Relaxed structures from a DFT study of these cases:
- an inhibitor layer of (dimethylamino)trimethylsilane (bound by SiMe3(NMe2) + H* → SiC3H9* + C2H7N) on Si(100)-(2×1), with one OH and one H on each dimer, and every OH on the same side of the row
- a full inhibitor layer of (dimethylamino)trimethylsilane (bound by SiMe3(NMe2) + H* → SiC3H9* + C2H7N) on Si(100)-(2×1), with one OH and one H on each dimer, and every OH on the same side of the row

They can include metastable forms and reference structures, such as a clean host or a free molecule. Learned potentials proposed many of the starting structures, and made any amorphous part.

A slab (H24O4Si56), relaxed in r2SCAN+rVV10 with the first 32 atoms held:
84
Lattice="10.8715 0 0 0 10.8715 0 0 0 27.5" pbc="T T F"
H 0.806 0.806 6.005
H 6.239 0.804 6
H 1.912 1.912 6.005
H 7.35 1.914 6
H 3.524 3.524 6.005
H 8.957 3.522 6
H 4.63 4.63 6.005
H 10.068 4.632 6
H 0.804 6.239 6
H 6.242 6.242 6.005
H 7.348 7.348 6.005
H 1.914 7.35 6
H 3.522 8.957 6
H 8.959 8.959 6.005
H 4.632 10.068 6
H 10.066 10.066 6.005
Si 0 0 6.928
Si 5.436 0 6.928
Si 2.718 2.718 6.928
Si 8.154 2.718 6.928
Si 0 5.436 6.928
Si 5.436 5.436 6.928
Si 2.718 8.154 6.928
Si 8.154 8.154 6.928
Si 4.077 1.359 8.287
Si 9.513 1.359 8.287
Si 1.359 4.077 8.287
Si 6.795 4.077 8.287
Si 4.077 6.795 8.287
Si 9.513 6.795 8.287
Si 1.359 9.513 8.287
Si 6.795 9.513 8.287
Si 8.131 0.022 9.643
Si 5.457 2.696 9.643
Si 10.849 2.741 9.644
Si 8.176 5.414 9.643
Si 2.695 5.458 9.643
Si 0.021 8.132 9.643
Si 5.413 8.177 9.644
Si 2.74 10.851 9.643
Si 1.358 1.36 10.923
Si 4.074 4.075 10.922
Si 6.794 6.795 10.921
Si 9.51 9.511 10.922
Si 6.795 1.359 11.079
Si 9.514 4.079 11.08
Si 1.359 6.795 11.078
Si 4.077 9.515 11.079
Si 2.725 2.708 12.246
Si 5.446 5.423 12.237
Si 8.162 8.143 12.244
Si 0.009 10.859 12.238
Si 8.157 2.716 12.475
Si 0.005 5.433 12.48
Si 2.721 8.151 12.473
Si 5.44 10.869 12.479
Si 9.583 1.278 13.714
Si 4.015 1.425 13.733
Si 1.43 3.998 13.728
Si 6.731 4.141 13.728
Si 4.149 6.714 13.711
Si 9.451 6.86 13.733
Si 6.865 9.433 13.725
Si 1.295 9.576 13.728
Si 2.219 0.499 14.939
Si 0.494 2.2 14.943
Si 4.936 3.223 14.943
Si 3.217 4.932 14.946
Si 7.654 5.936 14.939
Si 5.928 7.638 14.942
Si 10.372 8.658 14.942
Si 8.651 10.364 14.945
H 2.579 0.129 16.342
H 5.303 2.861 16.346
H 8.014 5.568 16.342
H 10.738 8.298 16.346
O 10.824 2.566 16.476
O 2.703 5.339 16.477
O 5.387 8.009 16.473
O 8.13 10.76 16.477
H 8.665 0.535 16.947
H 3.231 6.003 16.931
H 0.506 3.165 16.988
H 5.94 8.61 16.981
